Relaxed structures from a DFT study of W on In's site next to interstitial F in InGaZnO4 (P2/m)

They can include metastable forms and reference structures, such as a clean host or a free molecule. Learned potentials proposed many of the starting structures, and made any amorphous part.

A periodic cell (FGa24In23O96WZn24, charge +2), relaxed in HSE06:
169
Lattice="-9.4983 3.2922 -8.6329 -2.0037 -9.8765 8.6329 -7.7547 6.5843 8.6329" pbc="T T T"
O -11.457 4.922 -5.431
O -8.617 3.268 -5.323
In -10.49 0.003 -4.254
In -7.627 1.641 -4.32
In -10.5 3.29 -4.284
O -6.605 -0.007 -3.339
O -12.408 3.303 -3.297
O -9.532 -1.648 -3.164
O -9.53 1.65 -3.171
Zn -6.676 3.294 -1.379
Zn -12.442 6.593 -1.358
Zn -12.432 0.003 -1.287
Zn -6.673 0.007 -1.345
Ga -3.799 1.636 -1.269
Zn -12.465 3.299 -1.319
Ga -15.328 8.221 -1.27
Ga -9.536 -1.645 -1.207
Ga -9.53 1.639 -1.228
Ga -9.542 4.959 -1.249
O -4.689 -0.026 -1.105
O -10.453 -3.294 -1.043
O -10.451 -0.002 -1.044
O -10.469 3.289 -1.042
O -7.681 -1.624 -0.925
O -13.468 1.646 -0.916
O -7.667 1.659 -0.924
O -13.486 4.967 -0.937
O -9.539 4.988 0.801
O -9.537 -4.958 0.903
O -9.524 -1.656 0.917
O -3.782 -1.643 0.943
O -9.519 1.641 0.887
O -3.783 1.623 0.909
O -15.316 8.22 0.896
O -12.545 -3.312 1.017
O -6.765 -3.289 1.019
O -1.04 0.003 1.038
O -12.586 3.308 1.03
O -15.296 4.96 0.96
O -12.54 -0.003 1.052
O -6.783 0.023 1.092
O -12.529 6.591 1.099
Ga -7.69 -4.933 1.22
Ga -13.453 -1.654 1.223
Ga -13.476 1.636 1.222
Ga -7.701 1.659 1.234
Zn -10.581 3.301 1.151
O -6.816 3.316 1.17
Ga -13.454 4.953 1.211
Zn -10.555 -6.589 1.338
Zn -10.555 -3.299 1.318
Ga -7.685 -1.642 1.252
Ga -1.931 -1.647 1.308
Zn -10.556 0.001 1.344
Zn -4.81 -3.301 1.371
Zn -4.814 0.013 1.367
Zn -16.313 6.586 1.366
F -11.156 2.106 2.879
O -10.415 4.221 3.039
O -13.463 8.255 3.147
O -7.697 -4.927 3.164
O -13.465 -1.684 3.167
O -7.682 -1.662 3.196
O -1.944 -1.652 3.221
O -13.606 1.579 3.166
O -7.798 1.683 3.248
O -13.36 4.917 3.227
O -10.617 -3.356 3.299
O -4.84 -3.278 3.336
O -10.587 -0.211 3.323
O -4.861 -0.003 3.337
O -16.362 3.298 3.326
O -4.858 3.282 3.282
O -7.881 4.994 3.268
O -16.355 6.573 3.338
O -10.486 6.64 3.39
In -12.522 -0.046 4.249
In -12.582 3.186 4.189
In -6.751 3.294 4.237
In -12.516 6.65 4.225
In -6.756 -6.556 4.279
In -9.631 -4.968 4.294
In -12.507 -3.308 4.322
In -6.745 -3.298 4.325
In -15.382 -1.659 4.288
In -9.619 -1.743 4.338
In -6.758 -0.024 4.336
In -9.666 1.473 4.322
In -15.421 1.622 4.339
In -3.886 1.645 4.317
In -15.379 4.93 4.342
In -3.879 -4.909 4.366
In -3.879 -1.641 4.362
W -9.677 4.989 4.401
O -8.904 3.467 5.208
O -8.641 -6.597 5.287
O -2.896 -6.568 5.349
O -14.424 -3.297 5.301
O -8.644 -3.343 5.323
O -8.644 -0.058 5.345
O -14.404 -0.029 5.312
O -14.389 3.284 5.312
O -5.822 -8.23 5.401
O -2.896 -3.278 5.354
O -11.569 -1.662 5.441
O -17.334 1.628 5.444
O -11.556 1.694 5.368
O -5.856 1.671 5.413
O -11.253 4.956 5.419
O -11.549 -4.947 5.451
O -5.811 -4.943 5.454
O -5.809 -1.65 5.466
Zn -8.694 -3.299 7.303
Zn -14.44 0 7.296
Zn -8.698 -0.022 7.345
Zn -14.433 3.307 7.311
Zn -2.937 -6.58 7.35
Ga -5.813 -4.939 7.402
Ga -11.565 -1.637 7.37
Ga -5.819 -1.645 7.414
Ga -17.305 1.645 7.403
Ga -11.543 1.669 7.357
Ga -5.825 1.654 7.362
Zn -8.707 3.282 7.419
Zn -8.689 6.59 7.395
O -18.232 -0.005 7.535
O -12.435 3.325 7.509
O -6.758 3.288 7.524
Ga -11.522 4.942 7.54
O -3.965 -8.243 7.636
O -6.72 -6.602 7.601
O -12.486 -3.267 7.565
O -6.732 -3.297 7.601
O -12.447 0.03 7.565
O -6.719 0.018 7.593
O -9.706 1.647 7.577
O -9.678 -4.956 7.7
O -3.968 -4.935 7.709
O -15.488 -1.653 7.689
O -9.724 -1.669 7.729
O -15.457 1.655 7.678
O -9.682 4.935 7.732
O -5.829 -1.639 9.533
O -11.52 1.679 9.53
O -5.802 -4.941 9.551
O -11.565 -1.632 9.589
O -14.538 0.003 9.639
O -8.818 0.013 9.68
O -8.8 3.274 9.677
Ga -9.735 -4.926 9.839
O -8.819 -3.297 9.75
Ga -15.466 -1.635 9.825
Ga -3.957 -8.232 9.912
Zn -6.811 -6.592 9.917
Zn -6.822 -3.295 9.942
Ga -9.726 -1.645 9.888
Zn -12.562 0.03 9.932
Zn -12.556 -3.289 9.959
Zn -6.819 0.011 9.969
Ga -9.711 1.643 9.961
O -6.877 -3.317 11.935
O -9.718 -1.637 11.863
O -12.604 0.06 11.93
O -9.707 1.657 11.87
In -8.75 -3.277 12.921
In -11.633 -1.545 12.957
In -8.747 0.017 12.985
O -10.751 -3.42 13.919
O -7.876 -4.963 14.028

A periodic cell (FGa24In23O96WZn24, charge +1, net moment 1 μB), relaxed in HSE06:
169
Lattice="-9.4983 3.2922 -8.6329 -2.0037 -9.8765 8.6329 -7.7547 6.5843 8.6329" pbc="T T T"
O -11.45 4.931 -5.456
O -8.605 3.306 -5.337
In -10.51 0.013 -4.317
In -7.624 1.665 -4.34
In -10.498 3.3 -4.315
O -6.658 0.026 -3.327
O -12.402 3.292 -3.309
O -9.575 -1.623 -3.188
O -9.548 1.657 -3.192
Zn -6.694 -0.008 -1.354
Ga -9.545 -1.636 -1.257
Zn -12.437 -0.004 -1.329
Ga -9.563 1.651 -1.262
Zn -12.442 3.297 -1.332
Zn -6.702 3.29 -1.348
Ga -9.556 4.941 -1.263
Zn -12.437 6.597 -1.339
Ga -3.809 1.634 -1.239
Ga -15.287 8.239 -1.24
O -4.717 -0.024 -1.056
O -10.445 -3.276 -1.02
O -10.461 0.003 -1.03
O -10.464 3.3 -1.047
O -7.711 -1.633 -0.891
O -13.447 1.646 -0.906
O -7.717 1.64 -0.912
O -13.464 4.941 -0.932
O -9.521 -4.931 0.925
O -3.772 -1.637 0.936
O -3.796 1.634 0.918
O -9.57 1.654 0.929
O -15.305 4.934 0.916
O -15.28 8.233 0.917
O -12.537 -3.304 1.027
O -9.549 -1.62 0.991
O -1.038 -0.007 1.022
O -9.569 4.925 0.973
O -12.529 6.592 1.026
O -6.78 -3.277 1.054
O -12.531 -0.006 1.089
O -6.801 0.021 1.109
O -12.534 3.303 1.077
O -6.819 3.274 1.102
Ga -7.676 -4.931 1.237
Ga -13.459 -1.659 1.209
Ga -13.453 1.647 1.217
Ga -7.73 1.643 1.188
Ga -13.457 4.956 1.209
Zn -10.551 -6.581 1.306
Zn -10.555 -3.288 1.312
Zn -4.804 -3.277 1.344
Ga -7.702 -1.641 1.256
Ga -1.942 -1.641 1.28
Zn -10.569 0.011 1.316
Zn -4.811 -0.007 1.318
Zn -10.575 3.288 1.323
Zn -16.305 6.597 1.311
O -7.696 -4.934 3.19
O -13.468 -1.674 3.156
O -7.7 -1.646 3.217
O -1.959 -1.627 3.216
O -7.883 1.641 3.236
O -13.466 1.652 3.166
O -7.72 4.93 3.21
O -13.467 4.969 3.159
O -13.448 8.239 3.175
O -10.611 -3.27 3.31
O -4.852 -3.296 3.327
O -4.854 -0.007 3.311
O -16.374 3.283 3.315
O -4.874 3.258 3.286
O -16.369 6.614 3.302
O -10.611 6.567 3.33
O -10.562 0.149 3.395
O -10.566 3.14 3.4
In -6.754 -6.586 4.308
In -9.626 -4.933 4.294
In -3.878 -4.946 4.328
In -12.515 -3.298 4.305
In -6.751 -3.306 4.331
In -15.427 -1.679 4.269
In -9.628 -1.661 4.335
In -3.874 -1.654 4.328
In -12.609 -0.036 4.261
In -6.715 -0.036 4.33
W -9.582 1.641 4.336
In -3.87 1.633 4.307
In -12.614 3.335 4.27
In -6.733 3.306 4.315
In -9.636 4.947 4.343
In -15.431 4.98 4.283
In -12.519 6.595 4.308
In -15.399 1.65 4.365
O -8.657 -6.577 5.311
O -2.903 -6.582 5.344
O -14.414 -3.308 5.303
O -8.658 -3.301 5.329
O -2.904 -3.295 5.33
O -14.516 -0.104 5.287
O -8.629 0.044 5.265
O -8.636 3.238 5.27
O -14.515 3.41 5.305
O -5.819 -8.238 5.45
O -11.551 -4.93 5.429
O -11.584 -1.589 5.396
O -5.819 1.642 5.418
O -11.586 4.88 5.408
O -5.806 -4.952 5.454
O -5.791 -1.663 5.46
O -17.316 1.651 5.464
F -12.839 1.647 5.633
O -10.628 1.639 5.721
Zn -2.935 -6.586 7.328
Zn -8.706 -3.302 7.328
Zn -14.408 0.014 7.268
Zn -8.686 0.007 7.32
Zn -14.416 3.3 7.285
Zn -8.681 3.274 7.317
Zn -8.688 6.577 7.338
Ga -5.817 -4.945 7.396
Ga -5.805 -1.655 7.41
Ga -11.538 -1.64 7.376
Ga -5.812 1.645 7.383
Ga -17.287 1.655 7.409
Ga -11.544 4.924 7.385
O -6.735 -6.594 7.605
O -12.449 -3.284 7.562
O -6.724 -3.3 7.592
O -9.703 -1.631 7.631
O -18.204 0.007 7.596
O -12.417 0.002 7.612
O -6.716 -0.002 7.558
Ga -11.49 1.643 7.561
O -12.422 3.282 7.621
O -6.711 3.296 7.569
O -3.969 -8.234 7.699
O -9.728 -4.957 7.728
O -3.969 -4.931 7.724
O -15.447 -1.633 7.704
O -15.436 1.654 7.691
O -9.705 4.91 7.652
O -9.609 1.643 7.917
O -5.798 -1.649 9.538
O -5.811 -4.943 9.562
O -11.526 -1.664 9.565
O -11.535 1.643 9.609
O -8.819 -3.301 9.668
O -8.783 -0.052 9.741
O -14.523 0.01 9.677
O -8.777 3.328 9.745
Ga -3.954 -8.238 9.863
Zn -6.828 -6.597 9.92
Ga -9.727 -4.947 9.893
Ga -9.705 -1.661 9.941
Ga -15.439 -1.633 9.854
Ga -9.657 1.64 9.919
Zn -12.565 -3.288 9.969
Zn -6.83 -3.29 9.956
Zn -12.553 -0.022 9.977
Zn -6.813 -0.013 9.974
O -9.701 1.645 11.847
O -6.891 -3.278 11.932
O -9.728 -1.663 11.869
O -12.601 -0.014 11.961
In -8.764 -3.29 12.976
In -11.64 -1.651 12.989
In -8.762 -0.002 12.965
O -10.665 -3.307 13.979
O -7.827 -4.948 14.075

A periodic cell (FGa24In23O96WZn24, charge +2), relaxed in DD-r2SCAN (24.7% exact exchange):
169
Lattice="-9.4467 3.2725 -8.5453 -1.9887 -9.8174 8.5453 -7.7065 6.545 8.5453" pbc="T T T"
O -11.394 4.894 -5.383
O -8.569 3.247 -5.279
In -7.585 1.631 -4.28
In -10.431 0.004 -4.218
In -10.443 3.271 -4.247
O -6.57 -0.005 -3.302
O -12.339 3.283 -3.266
O -9.477 -1.637 -3.135
O -9.476 1.641 -3.141
Zn -6.638 3.278 -1.361
Zn -12.358 0.004 -1.273
Zn -6.635 0.009 -1.323
Ga -3.781 1.631 -1.25
Zn -12.395 3.279 -1.304
Zn -12.371 6.554 -1.337
Ga -15.244 8.174 -1.255
Ga -9.483 -1.634 -1.196
Ga -9.478 1.63 -1.215
Ga -9.497 4.925 -1.236
O -4.665 -0.02 -1.085
O -10.393 -3.272 -1.034
O -10.391 -0.001 -1.035
O -10.414 3.268 -1.034
O -7.638 -1.615 -0.924
O -13.394 1.636 -0.911
O -7.625 1.653 -0.918
O -13.41 4.936 -0.932
O -9.493 4.946 0.806
O -9.479 -4.926 0.889
O -9.467 -1.644 0.904
O -3.757 -1.63 0.929
O -9.46 1.632 0.874
O -3.76 1.619 0.897
O -15.211 4.932 0.939
O -15.226 8.172 0.882
O -12.472 -3.289 1
O -6.725 -3.267 1.001
O -12.467 -0.004 1.036
O -1.033 0.006 1.02
O -12.52 3.289 1.023
O -6.744 0.023 1.073
Zn -10.527 3.273 1.144
O -12.458 6.555 1.074
Ga -7.643 -4.9 1.196
Ga -13.374 -1.643 1.203
Ga -7.639 -1.632 1.229
Ga -13.4 1.624 1.199
Ga -7.653 1.649 1.213
O -6.777 3.299 1.155
Ga -13.378 4.928 1.19
Zn -10.496 -6.546 1.309
Zn -10.494 -3.276 1.294
Zn -4.781 -3.277 1.337
Ga -1.918 -1.636 1.279
Zn -10.496 0.003 1.323
Zn -4.786 0.013 1.335
Zn -16.224 6.549 1.337
F -11.096 2.057 2.815
O -10.419 4.177 3.034
O -7.651 -4.898 3.123
O -13.388 -1.674 3.131
O -13.529 1.567 3.126
O -13.381 8.205 3.11
O -7.637 -1.653 3.158
O -1.93 -1.641 3.179
O -7.754 1.673 3.207
O -4.834 3.264 3.246
O -13.291 4.9 3.182
O -7.863 4.959 3.231
O -10.555 -3.337 3.259
O -4.811 -3.259 3.29
O -10.524 -0.221 3.285
O -4.834 -0.001 3.293
O -16.266 3.278 3.284
O -16.258 6.534 3.295
O -10.42 6.596 3.348
In -12.495 3.173 4.111
In -6.715 -6.517 4.232
In -9.574 -4.94 4.243
In -15.293 -1.648 4.243
In -12.447 -0.043 4.202
In -6.715 3.271 4.197
In -12.441 6.608 4.189
In -3.854 -4.878 4.314
In -12.434 -3.287 4.274
In -6.704 -3.279 4.275
In -9.561 -1.737 4.298
In -3.855 -1.63 4.308
In -6.718 -0.025 4.287
In -9.612 1.462 4.267
In -15.328 1.616 4.296
In -3.864 1.636 4.27
In -15.286 4.901 4.294
W -9.622 4.961 4.354
O -8.59 -6.557 5.233
O -14.34 -3.276 5.249
O -14.289 3.267 5.249
O -8.853 3.442 5.16
O -5.785 -8.179 5.348
O -2.876 -6.524 5.295
O -8.59 -3.329 5.271
O -2.877 -3.257 5.297
O -8.593 -0.057 5.291
O -14.319 -0.028 5.257
O -11.486 1.694 5.303
O -11.482 -4.918 5.394
O -5.776 -4.914 5.396
O -11.503 -1.654 5.389
O -5.774 -1.642 5.408
O -17.233 1.621 5.387
O -5.823 1.659 5.359
O -11.193 4.953 5.383
Zn -8.642 -3.283 7.234
Zn -14.352 0.001 7.226
Zn -14.34 3.289 7.231
Zn -2.915 -6.536 7.279
Ga -5.779 -4.908 7.327
Ga -11.498 -1.628 7.302
Ga -5.786 -1.636 7.339
Zn -8.645 -0.024 7.274
Ga -17.203 1.638 7.329
Ga -5.792 1.643 7.295
Ga -11.477 1.662 7.278
Zn -8.655 3.262 7.334
Zn -8.634 6.555 7.323
O -12.358 3.308 7.437
O -6.718 3.27 7.444
Ga -11.453 4.919 7.449
O -6.682 -6.559 7.524
O -12.411 -3.252 7.494
O -6.694 -3.278 7.524
O -18.123 -0.002 7.458
O -12.371 0.032 7.483
O -6.679 0.017 7.515
O -9.65 1.637 7.5
O -3.941 -8.189 7.556
O -9.63 -4.927 7.624
O -3.946 -4.903 7.625
O -9.667 -1.663 7.648
O -15.399 -1.642 7.601
O -15.365 1.65 7.59
O -9.622 4.907 7.65
O -5.793 -1.631 9.434
O -11.451 1.668 9.427
O -5.764 -4.911 9.455
O -11.496 -1.623 9.486
O -14.452 0.004 9.532
O -8.766 0.01 9.574
O -8.746 3.255 9.57
Ga -9.681 -4.9 9.726
O -8.77 -3.282 9.652
Ga -15.372 -1.623 9.718
Ga -3.929 -8.18 9.799
Zn -6.771 -6.55 9.81
Zn -12.484 -3.271 9.845
Zn -6.783 -3.276 9.833
Ga -9.666 -1.636 9.78
Zn -12.488 0.033 9.82
Ga -9.651 1.634 9.841
Zn -6.779 0.01 9.855
O -9.66 -1.629 11.737
O -9.646 1.648 11.738
O -6.836 -3.296 11.81
O -12.526 0.058 11.801
In -8.697 -3.254 12.789
In -11.561 -1.534 12.828
In -8.691 0.02 12.846
O -10.687 -3.391 13.783
O -7.836 -4.931 13.882

A periodic cell (FGa24In23O96WZn24, charge +1, net moment 1 μB), relaxed in DD-r2SCAN (24.7% exact exchange):
169
Lattice="-9.4467 3.2725 -8.5453 -1.9887 -9.8174 8.5453 -7.7065 6.545 8.5453" pbc="T T T"
O -11.384 4.902 -5.402
O -8.557 3.287 -5.287
In -10.451 0.013 -4.274
In -7.581 1.656 -4.298
In -10.438 3.28 -4.272
O -6.621 0.027 -3.291
O -12.33 3.272 -3.271
O -9.52 -1.613 -3.153
O -9.494 1.647 -3.157
Zn -12.365 -0.004 -1.306
Zn -6.654 -0.008 -1.333
Zn -12.37 3.277 -1.309
Zn -6.661 3.27 -1.326
Zn -12.364 6.557 -1.318
Ga -9.491 -1.626 -1.238
Ga -9.51 1.64 -1.244
Ga -3.788 1.626 -1.221
Ga -9.502 4.91 -1.241
Ga -15.2 8.189 -1.224
O -10.385 -3.256 -1.007
O -10.401 0.004 -1.015
O -4.69 -0.021 -1.042
O -10.404 3.279 -1.03
O -7.668 -1.622 -0.881
O -13.371 1.635 -0.9
O -7.674 1.63 -0.904
O -13.389 4.911 -0.925
O -9.463 -4.901 0.917
O -3.747 -1.625 0.925
O -9.511 1.643 0.926
O -3.77 1.624 0.91
O -15.214 4.905 0.909
O -15.191 8.184 0.909
O -12.463 -3.283 1.016
O -6.739 -3.258 1.039
O -9.492 -1.611 0.98
O -1.03 -0.005 1.009
O -9.51 4.896 0.96
O -12.457 6.552 1.013
O -12.46 -0.005 1.072
O -6.76 0.021 1.094
O -12.463 3.282 1.061
O -6.778 3.254 1.086
Ga -7.628 -4.901 1.218
Ga -13.377 -1.648 1.197
Ga -7.655 -1.631 1.236
Ga -13.371 1.637 1.208
Ga -7.681 1.632 1.172
Ga -13.377 4.926 1.195
Zn -10.49 -6.541 1.285
Zn -10.494 -3.27 1.293
Zn -4.774 -3.258 1.32
Ga -1.927 -1.631 1.257
Zn -10.51 0.009 1.294
Zn -4.784 -0.005 1.296
Zn -10.516 3.27 1.3
Zn -16.212 6.558 1.287
O -13.382 -1.661 3.127
O -13.376 1.642 3.143
O -13.384 4.936 3.127
O -13.368 8.19 3.139
O -7.649 -4.904 3.154
O -7.656 -1.635 3.181
O -1.945 -1.618 3.178
O -7.827 1.631 3.199
O -4.844 3.236 3.248
O -7.674 4.899 3.174
O -10.548 -3.25 3.275
O -4.822 -3.275 3.289
O -4.823 -0.008 3.274
O -16.275 3.261 3.278
O -10.548 6.528 3.292
O -16.274 6.578 3.262
O -10.504 0.138 3.351
O -10.507 3.131 3.355
In -15.334 -1.671 4.22
In -12.53 -0.033 4.238
In -12.536 3.313 4.244
In -15.34 4.952 4.233
In -6.712 -6.546 4.264
In -9.568 -4.903 4.252
In -3.852 -4.916 4.282
In -12.44 -3.278 4.265
In -6.709 -3.286 4.285
In -9.57 -1.651 4.291
In -3.848 -1.644 4.284
In -6.674 -0.036 4.285
In -15.305 1.64 4.328
W -9.528 1.631 4.28
In -3.845 1.623 4.264
In -6.691 3.286 4.272
In -9.578 4.918 4.298
In -12.445 6.556 4.265
O -14.432 -0.11 5.239
O -8.58 0.045 5.216
O -8.587 3.218 5.22
O -8.604 -6.537 5.261
O -2.883 -6.543 5.292
O -14.328 -3.288 5.253
O -8.605 -3.28 5.279
O -2.885 -3.275 5.28
O -14.432 3.396 5.257
O -5.783 -8.189 5.396
O -11.481 -4.901 5.38
O -5.77 -4.922 5.4
O -5.757 -1.653 5.407
O -11.51 -1.581 5.351
O -17.214 1.642 5.411
O -5.785 1.631 5.366
O -11.513 4.853 5.36
F -12.795 1.639 5.61
O -10.593 1.628 5.646
Zn -14.318 0.014 7.205
Zn -14.326 3.282 7.22
Zn -8.629 3.254 7.25
Zn -2.913 -6.546 7.26
Ga -5.78 -4.915 7.325
Zn -8.648 -3.284 7.262
Ga -11.469 -1.633 7.314
Ga -5.768 -1.645 7.34
Zn -8.632 0.008 7.252
Ga -17.185 1.646 7.338
Ga -5.777 1.634 7.314
Ga -11.474 4.899 7.32
Zn -8.63 6.54 7.27
O -6.691 -6.554 7.531
O -12.375 -3.267 7.49
O -6.679 -3.28 7.521
O -18.094 0.007 7.52
O -12.34 -0.001 7.539
O -6.674 -0.004 7.488
Ga -11.428 1.633 7.474
O -12.345 3.267 7.547
O -6.67 3.276 7.495
O -3.943 -8.183 7.618
O -9.669 -4.928 7.649
O -3.943 -4.903 7.644
O -15.356 -1.624 7.627
O -9.642 -1.624 7.562
O -15.344 1.645 7.61
O -9.645 4.883 7.576
O -9.558 1.632 7.824
O -5.756 -1.639 9.448
O -5.77 -4.914 9.471
O -11.454 -1.656 9.467
O -11.463 1.634 9.512
O -8.761 -3.282 9.568
O -14.435 0.01 9.573
O -8.728 -0.048 9.636
O -8.723 3.307 9.637
Ga -15.344 -1.623 9.748
Ga -3.925 -8.187 9.759
Zn -6.785 -6.558 9.812
Ga -9.663 -4.917 9.786
Zn -6.785 -3.27 9.848
Ga -9.64 -1.651 9.827
Ga -9.598 1.631 9.812
Zn -12.491 -3.269 9.859
Zn -12.476 -0.021 9.865
Zn -6.771 -0.012 9.864
O -9.665 -1.653 11.741
O -9.639 1.636 11.723
O -6.843 -3.257 11.809
O -12.522 -0.014 11.835
In -8.706 -3.269 12.842
In -8.704 -0.002 12.831
In -11.566 -1.641 12.855
O -10.597 -3.287 13.839
O -7.776 -4.919 13.933

A periodic cell (FGa24In23O96WZn24, charge +2), relaxed in r2SCAN:
169
Lattice="-9.5138 3.2959 -8.5977 -2.0024 -9.8877 8.5977 -7.7605 6.5918 8.5977" pbc="T T T"
O -11.475 4.929 -5.42
O -8.63 3.269 -5.319
In -7.638 1.642 -4.307
In -10.517 3.294 -4.275
In -10.506 0.004 -4.249
O -6.616 -0.004 -3.314
O -12.425 3.307 -3.279
O -9.545 -1.648 -3.151
O -9.543 1.652 -3.158
Zn -6.685 3.302 -1.369
Zn -12.445 0.005 -1.278
Zn -6.683 0.011 -1.327
Ga -3.81 1.641 -1.252
Zn -12.482 3.302 -1.308
Zn -12.458 6.601 -1.343
Ga -15.355 8.231 -1.258
Ga -9.551 -1.645 -1.201
Ga -9.546 1.643 -1.221
Ga -9.564 4.961 -1.244
O -4.704 -0.022 -1.09
O -10.472 -3.295 -1.033
O -10.47 0 -1.033
O -10.491 3.293 -1.036
O -7.69 -1.624 -0.925
O -13.486 1.647 -0.915
O -7.676 1.667 -0.921
O -13.501 4.973 -0.936
O -9.561 4.986 0.808
O -9.55 -4.964 0.893
O -9.536 -1.657 0.908
O -3.788 -1.642 0.932
O -9.531 1.646 0.88
O -3.791 1.63 0.898
O -15.32 4.968 0.94
O -15.338 8.229 0.883
O -12.555 -3.312 1.001
O -6.767 -3.291 0.999
O -12.549 -0.002 1.039
O -1.035 0.006 1.02
O -12.601 3.313 1.021
O -6.786 0.025 1.074
O -12.539 6.601 1.076
Ga -7.696 -4.937 1.198
Ga -13.467 -1.653 1.208
Ga -7.691 -1.643 1.233
Ga -13.492 1.637 1.207
Ga -7.707 1.662 1.217
Zn -10.599 3.301 1.153
O -6.82 3.323 1.165
Ga -13.471 4.962 1.193
Zn -10.571 -6.595 1.314
Zn -10.568 -3.3 1.298
Zn -4.814 -3.299 1.342
Ga -1.931 -1.648 1.28
Zn -10.568 0.002 1.326
Zn -4.819 0.012 1.34
Zn -16.339 6.595 1.342
F -11.174 2.078 2.84
O -10.499 4.215 3.039
O -7.705 -4.933 3.137
O -13.482 -1.684 3.147
O -13.622 1.583 3.146
O -13.476 8.264 3.125
O -7.691 -1.665 3.174
O -1.944 -1.653 3.194
O -7.807 1.683 3.224
O -13.389 4.934 3.199
O -7.923 4.996 3.248
O -10.63 -3.36 3.271
O -4.844 -3.282 3.304
O -10.595 -0.222 3.298
O -4.867 -0.002 3.307
O -16.379 3.302 3.297
O -4.866 3.288 3.259
O -16.372 6.58 3.309
O -10.491 6.647 3.363
In -12.533 -0.042 4.229
In -12.579 3.201 4.152
In -6.763 3.293 4.223
In -12.527 6.653 4.216
In -6.762 -6.564 4.256
In -9.641 -4.976 4.266
In -3.88 -4.913 4.339
In -12.522 -3.31 4.299
In -6.75 -3.303 4.3
In -9.628 -1.75 4.323
In -15.401 -1.659 4.27
In -3.882 -1.642 4.334
In -6.764 -0.025 4.313
In -9.677 1.473 4.298
In -15.435 1.628 4.322
In -3.891 1.647 4.297
In -15.393 4.937 4.321
W -9.687 4.997 4.375
O -8.92 3.462 5.195
O -8.65 -6.603 5.27
O -2.895 -6.57 5.335
O -8.65 -3.355 5.308
O -14.44 -3.299 5.286
O -2.896 -3.28 5.336
O -8.653 -0.06 5.334
O -14.42 -0.028 5.297
O -11.565 1.7 5.348
O -14.393 3.291 5.293
O -5.827 -8.238 5.385
O -11.561 -4.952 5.427
O -5.816 -4.95 5.432
O -11.582 -1.665 5.425
O -5.814 -1.655 5.444
O -17.355 1.634 5.423
O -5.861 1.67 5.396
O -11.278 4.981 5.416
Zn -2.936 -6.582 7.327
Zn -8.703 -3.307 7.28
Zn -14.454 0 7.274
Zn -8.705 -0.026 7.324
Ga -11.559 1.673 7.333
Ga -5.834 1.655 7.344
Zn -14.443 3.314 7.283
Ga -5.821 -4.943 7.375
Ga -11.581 -1.64 7.351
Ga -5.827 -1.648 7.387
Ga -17.327 1.65 7.376
Zn -8.718 3.285 7.372
Zn -8.697 6.601 7.366
O -12.504 -3.275 7.543
O -18.258 -0.003 7.506
O -12.464 0.031 7.537
O -12.45 3.331 7.484
O -6.773 3.293 7.49
Ga -11.534 4.953 7.487
O -3.966 -8.248 7.606
O -6.735 -6.606 7.577
O -6.747 -3.301 7.577
O -15.506 -1.655 7.648
O -6.731 0.017 7.569
O -9.713 1.648 7.561
O -15.471 1.661 7.641
O -9.693 -4.963 7.672
O -3.97 -4.937 7.675
O -9.731 -1.677 7.698
O -9.687 4.941 7.7
O -5.807 -4.946 9.51
O -11.58 -1.635 9.54
O -5.836 -1.643 9.492
O -11.536 1.68 9.483
O -14.548 0.002 9.583
O -8.821 0.007 9.628
O -8.801 3.278 9.625
O -8.826 -3.307 9.71
Ga -9.747 -4.935 9.784
Ga -9.733 -1.65 9.836
Ga -15.48 -1.637 9.774
Ga -3.955 -8.239 9.853
Zn -6.818 -6.597 9.868
Zn -12.572 -3.293 9.907
Zn -6.83 -3.299 9.891
Zn -12.575 0.032 9.878
Zn -6.825 0.011 9.912
Ga -9.716 1.645 9.89
O -9.729 -1.641 11.807
O -9.715 1.659 11.803
O -6.883 -3.319 11.876
O -12.614 0.058 11.866
In -8.759 -3.277 12.867
In -11.642 -1.545 12.91
In -8.752 0.021 12.922
O -10.766 -3.418 13.876
O -7.891 -4.965 13.969
